Computed properties of TiPtAg (P4/nmm)

TiPtAg was derived from TiPtAu (P4/nmm; itself a constructed crystal) by replacing Au by Ag.

The geometry is from r2SCAN (our DFT code, 500 eV cutoff) under symmetry constraints. Values from the hybrid HSE06 (our DFT code) follow a separate relaxation.

Computing times, on virtual CPUs of a shared AMD EPYC server
Method | k-points | One run
r2SCAN (our DFT code) | 11×11×4 | 44 s on 1 CPU
r2SCAN (VASP) | 11×11×4 | not given
r2SCAN+SOC (our DFT code) | 11×11×4 | 81 s on 1 CPU
HISS (our DFT code) | 9×9×3 | 63 s on 4 CPUs
HSE06 (our DFT code) | 9×9×3 | 46 s on 4 CPUs
One run is the wall time to compute the 6-atom cell from scratch, at fixed geometry with those k-points, plus any analysis of its bands, orbitals and charges, which differs between methods.

The plasma energy is the unscreened one, from the bands' slopes on the Fermi surface, which was sampled on a fine grid of its own, and not on the k-mesh. It is not the plasmon's energy, which is shifted by transitions between bands. Among metals that have been measured, Drude fits to optical data mostly come within 10% of such values for simple and noble metals. They are up to about 40% lower for transition metals and their compounds, and lower still for strongly correlated ones. The mean over directions is a root mean square. Spin-orbit coupling can matter with Pt: in tests on metals with 5d elements, it lowered the plasma energy by 5% typically and 17% at most. The product ρλ of resistivity and mean free path follows from the Fermi surface alone, which was sampled on a fine grid of its own, and not on the k-mesh. It assumes one mean free path λ for all electrons, and gives neither ρ nor λ by itself. The smaller it is, the less resistivity a thin film's or wire's surfaces add. As a guide to real films it is rough: among metals that have been measured, fits to resistivity against thickness match it for some, and are larger for most, at times tenfold. The mean over directions is a harmonic one, and can be far from the value in any one direction: here the values in the basal plane and along c differ by a factor of up to 1.7. Spin-orbit coupling can matter with Pt: in tests on W and Pt, it raised ρλ by 10 to 25%. HSE06 tends to make a metal's bands too wide and its moments too large, so a GGA is often nearer to measurement.

The crystal is tetragonal (P4/nmm). Its primitive cell in POSCAR format:
TiPtAg
1.0
3.3716 0 0
0 3.3716 0
0 0 8.5946
Ti Pt Ag
2 2 2
Direct
0.5 0 0.2261
0 0.5 0.7739
0.5 0 0.9049
0 0.5 0.0951
0.5 0 0.582
0 0.5 0.418

At 0 K, PBEsol in our DFT code finds an imaginary vibration in a supercell of 192 atoms, which may only come from too few k-points, though HSE06 finds no imaginary vibration at the zone centre.

Method | Formation energy (eV/atom) | Volume per atom (Å³) | Drude plasma energy (mean over directions), in eV | Resistivity times mean free path, ρλ (mean over directions), in 10⁻¹⁶ Ω m²
r2SCAN | −0.568 | 16.28 | 3.82 | 16.5
HSE06 | −0.604 | 16.24 | n/a | n/a

It has no band gap in r2SCAN. It has none in HISS or HSE06 either. The force field EAM has no result, as its cell changes shape by over a third as it relaxes.